Relaxed structures: R-3c Ti2O3(01-12) on P63mc AlN(11-20)

1 cell of Ti2O3(01-12) on 1 of AlN(11-20), with [2-1-10] along [0001]; the film is strained by −1.4% and −2.3% in the plane and +1.8% along its normal. The learned potential PET-MAD placed the film on the substrate, for up to three pairs of terminations. DFT then relaxed up to 6 Å on each side of the interface, with the rest of the substrate held and the rest of the film rigid, and the same atoms of each slab alone.

The strained slab of R-3c Ti2O3(01-12) alone (24 O and 16 Ti atoms), relaxed in r2SCAN+rVV10:
40
Lattice="4.9718 0 0 0 5.3721 0 0 0 26.88" pbc="T T F"
O 2.214 1.848 6.609
O 1.289 4.533 6.614
Ti 0.679 0.886 7.16
Ti 2.825 3.571 7.159
O 4.572 2.47 7.691
O 3.902 5.156 7.691
Ti 2.997 1.369 8.456
Ti 0.501 4.056 8.458
O 1.286 0.469 9
O 2.215 3.157 8.998
O 3.757 1.311 10.367
O 4.713 3.997 10.365
Ti 0.482 0.441 10.847
Ti 3.016 3.125 10.847
O 1.409 2.047 11.556
O 2.09 4.733 11.556
Ti 2.996 0.975 12.281
Ti 0.502 3.661 12.278
O 4.715 0.107 12.737
O 3.758 2.79 12.733
O 2.228 0.924 14.137
O 1.27 3.61 14.137
Ti 0.509 0.054 14.591
Ti 2.988 2.741 14.589
O 4.577 1.686 15.331
O 3.893 4.373 15.327
Ti 2.954 0.602 16.026
Ti 0.543 3.289 16.027
O 2.244 2.427 16.517
O 1.257 5.11 16.516
O 3.742 0.49 17.86
O 4.731 3.176 17.86
Ti 3.015 2.293 18.423
Ti 0.482 4.982 18.431
O 1.446 1.168 19.168
O 2.059 3.853 19.165
Ti 3.198 0.014 19.704
Ti 0.31 2.706 19.696
O 3.764 1.727 20.272
O 4.718 4.414 20.29
